Relaxed structures: I-42d CdSnP2(110) on P4mm BaTiO3(100)

2 cells of CdSnP2(110) on 6 of BaTiO3(100), with [1-10] along [001]; the film is strained by +3.2% and −3.4% in the plane and −0.5% along its normal. The learned potential PET-MAD placed the film on the substrate, for up to three pairs of terminations. DFT then relaxed up to 6 Å on each side of the interface, with the rest of the substrate held and the rest of the film rigid, and the same atoms of each slab alone.

The interface (30 Ba, 22 Cd, 90 O, 44 P, 22 Sn and 30 Ti atoms), relaxed in r2SCAN+rVV10:
238
Lattice="0 8.0758 0 -11.9285 0 0 0 0 56" pbc="T T F"
Ba -11.919 0.02 7.414
Ba -7.943 0.02 7.414
Ba -3.966 0.02 7.414
O -9.947 1.968 7.369
O -5.971 1.968 7.369
O -1.995 1.968 7.369
Ba -11.919 4.058 7.414
Ba -7.943 4.058 7.414
Ba -3.966 4.058 7.414
O -9.947 6.006 7.369
O -5.971 6.006 7.369
O -1.995 6.006 7.369
O -7.961 1.98 9.28
O -3.985 1.98 9.28
O -0.009 1.98 9.28
Ti -9.925 2.074 9.262
Ti -5.949 2.074 9.262
Ti -1.972 2.074 9.262
O -9.943 3.969 9.272
O -5.966 3.969 9.272
O -1.99 3.969 9.272
O -7.961 6.018 9.28
O -3.985 6.018 9.28
O -0.009 6.018 9.28
Ti -9.925 6.112 9.262
Ti -5.949 6.112 9.262
Ti -1.972 6.112 9.262
O -9.943 8.007 9.272
O -5.966 8.007 9.272
O -1.99 8.007 9.272
Ba -11.925 0.014 11.32
Ba -7.949 0.014 11.32
Ba -3.973 0.014 11.32
O -9.943 1.972 11.309
O -5.966 1.972 11.309
O -1.99 1.972 11.309
Ba -11.925 4.052 11.32
Ba -7.949 4.052 11.32
Ba -3.973 4.052 11.32
O -9.943 6.01 11.309
O -5.966 6.01 11.309
O -1.99 6.01 11.309
O -7.952 1.974 13.28
O -3.976 1.974 13.28
O 0 1.974 13.28
Ti -9.94 2.087 13.28
Ti -5.964 2.087 13.28
Ti -1.988 2.087 13.28
O -9.94 3.953 13.28
O -5.964 3.953 13.28
O -1.988 3.953 13.28
O -7.952 6.012 13.28
O -3.976 6.012 13.28
O 0 6.012 13.28
Ti -9.94 6.125 13.28
Ti -5.964 6.125 13.28
Ti -1.988 6.125 13.28
O -9.94 7.991 13.28
O -5.964 7.991 13.28
O -1.988 7.991 13.28
Ba -7.952 0.013 15.268
Ba -3.976 0.013 15.268
Ba 0 0.013 15.268
O -9.94 1.974 15.268
O -5.964 1.974 15.268
O -1.988 1.974 15.268
Ba -7.952 4.051 15.268
Ba -3.976 4.051 15.268
Ba 0 4.051 15.268
O -9.94 6.012 15.268
O -5.964 6.012 15.268
O -1.988 6.012 15.268
O -7.952 1.974 17.256
O -3.976 1.974 17.256
O 0 1.974 17.256
Ti -9.94 2.087 17.256
Ti -5.964 2.087 17.256
Ti -1.988 2.087 17.256
O -9.94 3.953 17.256
O -5.964 3.953 17.256
O -1.988 3.953 17.256
O -7.952 6.012 17.256
O -3.976 6.012 17.256
O 0 6.012 17.256
Ti -9.94 6.125 17.256
Ti -5.964 6.125 17.256
Ti -1.988 6.125 17.256
O -9.94 7.991 17.256
O -5.964 7.991 17.256
O -1.988 7.991 17.256
Ba -7.952 0.013 19.244
Ba -3.976 0.013 19.244
Ba 0 0.013 19.244
O -9.94 1.974 19.244
O -5.964 1.974 19.244
O -1.988 1.974 19.244
Ba -7.952 4.051 19.244
Ba -3.976 4.051 19.244
Ba 0 4.051 19.244
O -9.94 6.012 19.244
O -5.964 6.012 19.244
O -1.988 6.012 19.244
O -7.997 1.967 21.23
O -3.99 1.963 21.235
O -0.011 1.969 21.229
Ti -9.915 2.098 21.168
Ti -5.898 2.086 21.249
O -9.953 3.945 21.238
O -5.959 3.937 21.232
O -1.998 3.938 21.241
O -8.011 6.01 21.242
O -3.992 6.003 21.228
O -0.03 6.003 21.223
Ti -9.894 6.145 21.173
Ti -1.953 6.132 21.249
O -9.957 7.99 21.227
O -5.965 7.982 21.234
O -1.99 7.976 21.248
Ti -1.974 2.094 21.257
Ti -5.875 6.132 21.263
Ba -7.899 0.009 23.223
Ba -0.018 0.015 23.238
O -10 1.977 23.232
O -5.956 1.958 23.215
O -2.012 1.954 23.217
Ba -7.864 4.023 23.19
Ba -0.021 4.053 23.203
O -5.928 6.004 23.206
O -2.019 5.979 23.225
O -10.036 6.06 23.219
Ba -3.948 0.011 23.327
Ba -3.948 4.054 23.355
O -8.058 5.977 24.907
O -8.088 1.971 25.027
Ti -9.883 2.14 25.044
Ti -9.836 5.99 25.032
O -11.883 1.964 25.151
Ti -5.925 2.115 25.216
Ti -1.773 2.132 25.239
O -5.983 3.904 25.19
O -1.974 3.921 25.196
O -11.903 6.035 25.153
Ti -1.766 6.133 25.221
Ti -5.933 6.164 25.236
O -1.973 7.938 25.188
O -6.064 7.959 25.22
O -9.92 4.004 25.326
O -4.117 1.85 25.396
O -4.106 6.096 25.449
O -9.791 7.93 25.663
Cd -3.708 8.015 27.135
P -7.304 1.94 27.545
P -7.221 5.967 27.518
Sn -8.712 7.928 27.462
P -1.891 1.714 27.7
Cd -8.752 4.021 27.715
P -1.987 6.002 27.79
Sn -3.019 3.794 28.09
P -10.47 7.973 29.343
Cd -0.131 1.873 29.532
P -10.573 3.946 29.508
Sn -0.116 6.008 29.484
P -4.645 7.965 29.622
Sn -6.144 1.858 29.763
P -4.775 3.947 29.791
Cd -6.227 6.028 29.807
Sn -9.168 3.913 31.65
P -1.54 5.995 31.601
Cd -9.251 7.97 31.608
Sn -3.114 7.96 31.639
P -7.692 1.896 31.721
P -1.581 1.886 31.677
Cd -3.072 3.957 31.742
P -7.717 5.945 31.801
Cd -6.148 1.898 33.749
P -10.579 3.9 33.725
Cd -0.184 5.936 33.749
P -4.615 7.938 33.725
Sn -0.168 1.903 33.756
P -4.626 3.94 33.788
Sn -6.133 5.941 33.756
P -10.59 7.978 33.788
P -1.645 1.92 35.8
Cd -9.13 3.915 35.838
Sn -3.15 3.922 35.831
P -7.609 5.958 35.8
Sn -9.115 7.96 35.831
Cd -3.166 7.953 35.838
P -7.596 1.882 35.862
P -1.631 5.92 35.862
Sn -6.133 1.903 37.913
Cd -0.184 1.898 37.906
P -10.59 3.94 37.945
P -4.615 3.9 37.882
Cd -6.148 5.936 37.906
Sn -0.168 5.941 37.913
P -10.579 7.938 37.882
P -4.626 7.978 37.945
P -7.609 1.92 39.957
P -1.631 1.882 40.019
Sn -9.115 3.922 39.988
Cd -3.166 3.915 39.995
P -7.596 5.92 40.019
P -1.645 5.958 39.957
Cd -9.13 7.953 39.995
Sn -3.15 7.96 39.988
P -10.579 3.9 42.039
P -4.615 7.938 42.039
Cd -6.148 1.898 42.063
Sn -0.168 1.903 42.07
P -4.626 3.94 42.102
Sn -6.133 5.941 42.07
Cd -0.184 5.936 42.063
P -10.59 7.978 42.102
Cd -9.098 3.905 44.109
Sn -3.139 3.928 44.122
Cd -3.134 7.943 44.109
Sn -9.103 7.966 44.122
P -7.561 1.871 44.177
P -1.615 1.924 44.153
P -1.596 5.909 44.177
P -7.579 5.962 44.153
Sn -6.069 1.863 46.239
P -10.567 3.863 46.244
P -4.633 3.917 46.156
Sn -0.105 5.901 46.239
P -4.602 7.901 46.244
P -10.598 7.955 46.156
Cd -0.251 1.882 46.377
Cd -6.215 5.92 46.377
Cd -2.77 3.839 47.846
Sn -8.665 4.003 47.845
Cd -8.734 7.877 47.846
Sn -2.701 8.041 47.845
P -7.41 1.926 48.377
P -1.446 5.964 48.377
P -1.484 1.859 48.666
P -7.449 5.897 48.666

The strained slab of I-42d CdSnP2(110) alone (22 Cd, 44 P and 22 Sn atoms), relaxed in r2SCAN+rVV10:
88
Lattice="0 8.0758 0 -11.9285 0 0 0 0 34.56" pbc="T T F"
P -1.463 1.914 6.51
P -7.428 5.952 6.51
P -7.396 1.842 6.801
P -1.432 5.88 6.801
Cd -8.697 3.972 7.339
Cd -2.733 8.01 7.34
Sn -2.677 3.801 7.361
Sn -8.641 7.839 7.361
Cd -0.249 1.91 8.813
Cd -6.213 5.948 8.812
Sn -6.061 1.903 8.935
P -4.604 3.956 8.941
Sn -0.097 5.941 8.935
P -10.568 7.994 8.942
P -10.571 3.892 9.022
P -4.606 7.93 9.022
P -7.546 1.901 11.002
P -1.605 1.856 11.042
P -7.569 5.894 11.042
P -1.581 5.939 11.002
Sn -9.083 3.884 11.063
Cd -3.126 3.914 11.078
Sn -3.119 7.922 11.063
Cd -9.09 7.952 11.078
Cd -6.131 1.875 13.117
Sn -0.152 1.88 13.123
P -10.563 3.878 13.093
Sn -6.116 5.918 13.123
Cd -0.167 5.913 13.117
P -4.598 7.916 13.093
P -4.609 3.917 13.156
P -10.574 7.955 13.156
P -7.579 1.859 15.23
P -1.628 1.897 15.167
Cd -9.113 3.893 15.206
Sn -3.134 3.899 15.198
P -7.592 5.935 15.167
P -1.615 5.897 15.23
Sn -9.098 7.937 15.198
Cd -3.149 7.93 15.206
P -4.598 3.878 17.25
P -10.563 7.916 17.25
Sn -6.116 1.88 17.281
Cd -0.167 1.875 17.274
P -10.574 3.917 17.313
Cd -6.131 5.913 17.274
Sn -0.152 5.918 17.281
P -4.609 7.955 17.313
P -7.592 1.897 19.324
P -1.628 5.935 19.324
P -1.615 1.859 19.387
Sn -9.098 3.899 19.356
Cd -3.149 3.893 19.363
P -7.579 5.897 19.387
Cd -9.113 7.93 19.363
Sn -3.134 7.937 19.356
Cd -6.131 1.875 21.431
Sn -0.152 1.88 21.438
P -10.563 3.878 21.407
Sn -6.116 5.918 21.438
Cd -0.167 5.913 21.431
P -4.598 7.916 21.407
P -4.609 3.917 21.47
P -10.574 7.955 21.47
P -7.544 1.848 23.545
P -1.599 1.901 23.52
Cd -9.082 3.883 23.477
Sn -3.123 3.905 23.49
P -7.563 5.939 23.52
P -1.58 5.886 23.545
Sn -9.087 7.943 23.49
Cd -3.117 7.92 23.477
P -4.617 3.894 25.524
P -10.581 7.932 25.524
Sn -6.053 1.841 25.607
P -10.55 3.841 25.612
Sn -0.089 5.878 25.607
P -4.586 7.879 25.612
Cd -0.234 1.859 25.745
Cd -6.199 5.897 25.745
Cd -2.754 3.816 27.214
Sn -8.649 3.98 27.213
Cd -8.718 7.854 27.214
Sn -2.685 8.018 27.213
P -7.394 1.903 27.745
P -1.43 5.941 27.745
P -1.468 1.836 28.034
P -7.432 5.874 28.034

The interface (30 Ba, 22 Cd, 90 O, 44 P, 22 Sn and 30 Ti atoms), relaxed in r2SCAN+rVV10:
238
Lattice="0 8.0758 0 -11.9285 0 0 0 0 56" pbc="T T F"
O -11.832 1.929 6.841
O -7.856 1.929 6.841
O -3.88 1.929 6.841
O -11.832 5.967 6.841
O -7.856 5.967 6.841
O -3.88 5.967 6.841
O -9.893 3.887 6.863
O -5.917 3.887 6.863
O -1.941 3.887 6.863
O -9.893 7.925 6.863
O -5.917 7.925 6.863
O -1.941 7.925 6.863
Ti -10.016 2.096 6.973
Ti -6.04 2.096 6.973
Ti -2.064 2.096 6.973
Ti -10.016 6.134 6.973
Ti -6.04 6.134 6.973
Ti -2.064 6.134 6.973
Ba -7.971 0.009 8.774
Ba -3.995 0.009 8.774
Ba -0.019 0.009 8.774
Ba -7.971 4.047 8.774
Ba -3.995 4.047 8.774
Ba -0.019 4.047 8.774
O -9.918 1.966 8.854
O -5.942 1.966 8.854
O -1.965 1.966 8.854
O -9.918 6.004 8.854
O -5.942 6.004 8.854
O -1.965 6.004 8.854
O -11.88 1.962 10.841
O -7.904 1.962 10.841
O -3.928 1.962 10.841
O -9.921 3.935 10.844
O -5.945 3.935 10.844
O -1.969 3.935 10.844
O -11.88 6 10.841
O -7.904 6 10.841
O -3.928 6 10.841
O -9.921 7.973 10.844
O -5.945 7.973 10.844
O -1.969 7.973 10.844
Ti -10.009 2.101 10.859
Ti -6.033 2.101 10.859
Ti -2.057 2.101 10.859
Ti -10.009 6.139 10.859
Ti -6.033 6.139 10.859
Ti -2.057 6.139 10.859
Ba -7.952 0.013 12.827
Ba -3.976 0.013 12.827
Ba 0 0.013 12.827
O -9.94 1.974 12.827
O -5.964 1.974 12.827
O -1.988 1.974 12.827
Ba -7.952 4.051 12.827
Ba -3.976 4.051 12.827
Ba 0 4.051 12.827
O -9.94 6.012 12.827
O -5.964 6.012 12.827
O -1.988 6.012 12.827
O -7.952 1.974 14.815
O -3.976 1.974 14.815
O 0 1.974 14.815
Ti -9.94 2.087 14.815
Ti -5.964 2.087 14.815
Ti -1.988 2.087 14.815
O -9.94 3.953 14.815
O -5.964 3.953 14.815
O -1.988 3.953 14.815
O -7.952 6.012 14.815
O -3.976 6.012 14.815
O 0 6.012 14.815
Ti -9.94 6.125 14.815
Ti -5.964 6.125 14.815
Ti -1.988 6.125 14.815
O -9.94 7.991 14.815
O -5.964 7.991 14.815
O -1.988 7.991 14.815
Ba -7.952 0.013 16.803
Ba -3.976 0.013 16.803
Ba 0 0.013 16.803
O -9.94 1.974 16.803
O -5.964 1.974 16.803
O -1.988 1.974 16.803
Ba -7.952 4.051 16.803
Ba -3.976 4.051 16.803
Ba 0 4.051 16.803
O -9.94 6.012 16.803
O -5.964 6.012 16.803
O -1.988 6.012 16.803
O -7.952 1.974 18.791
O -3.976 1.974 18.791
O 0 1.974 18.791
Ti -9.94 2.087 18.791
Ti -5.964 2.087 18.791
Ti -1.988 2.087 18.791
O -9.94 3.953 18.791
O -5.964 3.953 18.791
O -1.988 3.953 18.791
O -7.952 6.012 18.791
O -3.976 6.012 18.791
O 0 6.012 18.791
Ti -9.94 6.125 18.791
Ti -5.964 6.125 18.791
Ti -1.988 6.125 18.791
O -9.94 7.991 18.791
O -5.964 7.991 18.791
O -1.988 7.991 18.791
O -9.935 1.973 20.741
O -9.94 6.01 20.736
Ba -11.927 0.011 20.756
Ba -7.945 0.009 20.76
Ba -3.982 0.011 20.769
O -5.964 1.976 20.766
O -1.999 1.973 20.753
Ba -11.926 4.048 20.755
Ba -7.948 4.05 20.759
Ba -3.98 4.05 20.769
O -5.96 6.014 20.751
O -1.996 6.011 20.756
O -7.95 1.977 22.78
O -3.992 1.982 22.81
O -0.002 1.981 22.764
Ti -9.927 2.067 22.805
Ti -5.971 2.08 22.832
Ti -1.978 2.076 22.816
O -9.931 3.97 22.773
O -5.973 3.966 22.803
O -1.992 3.968 22.782
O -7.954 6.018 22.765
O -3.982 6.018 22.802
O -0.004 6.024 22.76
Ti -9.925 6.113 22.801
Ti -5.965 6.111 22.837
Ti -1.978 6.116 22.811
O -9.934 8.015 22.77
O -5.973 8.011 22.818
O -1.986 8.007 22.779
Ba -11.919 4.053 24.632
Ba -11.906 0.015 24.656
Ba -7.965 0.01 24.704
Ba -3.952 0.016 24.682
O -9.931 1.969 24.674
O -6.008 1.993 24.749
O -1.968 1.97 24.697
Ba -7.988 4.059 24.699
Ba -3.961 4.057 24.701
O -9.932 6.02 24.659
O -6.008 5.992 24.706
O -1.965 6.018 24.708
P -11.009 3.988 27.796
P -5.069 8.022 27.777
P -5.062 3.97 27.939
P -11.041 7.965 27.971
Sn -6.444 1.905 28.132
Cd -0.452 2.008 28.448
Cd -6.401 6.055 28.432
Sn -0.384 5.888 28.494
P -8.18 2.006 30.016
Cd -3.919 8.055 30.042
Cd -9.806 3.965 30.075
Sn -3.759 3.989 30.085
P -2.295 6.049 30.082
Sn -9.676 8.069 30.09
P -2.294 1.948 30.166
P -8.251 5.994 30.152
P -11.181 8.054 32.142
Cd -6.788 1.984 32.193
Sn -0.8 1.955 32.207
P -11.229 3.975 32.217
P -5.233 4.003 32.152
Sn -6.767 5.989 32.202
Cd -0.813 6.038 32.213
P -5.27 8.006 32.222
P -2.276 1.952 34.242
P -8.24 5.989 34.242
P -8.251 1.991 34.305
Sn -9.758 3.992 34.273
Cd -3.809 3.987 34.266
P -2.287 6.029 34.305
Cd -9.773 8.025 34.266
Sn -3.793 8.03 34.273
Sn -6.776 1.973 36.348
P -11.234 4.009 36.317
Sn -0.811 6.011 36.348
P -5.27 8.047 36.317
Cd -0.826 1.966 36.355
P -5.256 3.971 36.379
Cd -6.791 6.004 36.355
P -11.221 8.009 36.379
P -8.24 1.952 38.399
Cd -9.773 3.987 38.423
Sn -3.793 3.992 38.43
P -2.276 5.989 38.399
Sn -9.758 8.03 38.43
Cd -3.809 8.025 38.423
P -2.287 1.991 38.462
P -8.251 6.029 38.462
Cd -6.791 1.966 40.512
Sn -0.811 1.973 40.505
P -11.221 3.971 40.536
P -5.27 4.009 40.474
Sn -6.776 6.011 40.505
Cd -0.826 6.004 40.512
P -11.234 8.047 40.474
P -5.256 8.009 40.536
P -8.251 1.991 42.619
P -2.276 1.952 42.556
Sn -9.758 3.992 42.587
Cd -3.809 3.987 42.58
P -8.24 5.989 42.556
P -2.287 6.029 42.619
Cd -9.773 8.025 42.58
Sn -3.793 8.03 42.587
Sn -6.764 1.979 44.639
Cd -0.795 1.956 44.627
Cd -6.759 5.994 44.627
Sn -0.8 6.017 44.639
P -11.204 4.013 44.669
P -5.222 3.96 44.694
P -11.186 7.998 44.694
P -5.24 8.051 44.669
P -8.258 1.968 46.673
P -2.294 6.006 46.673
P -2.263 1.915 46.761
Sn -3.73 3.952 46.757
P -8.227 5.952 46.761
Sn -9.695 7.99 46.757
Cd -9.84 3.971 46.894
Cd -3.876 8.009 46.894
Cd -6.395 1.89 48.363
Sn -0.362 2.054 48.362
Cd -0.431 5.928 48.363
Sn -6.326 6.092 48.362
P -5.071 4.015 48.894
P -11.035 8.053 48.894
P -11.074 3.948 49.183
P -5.109 7.986 49.183
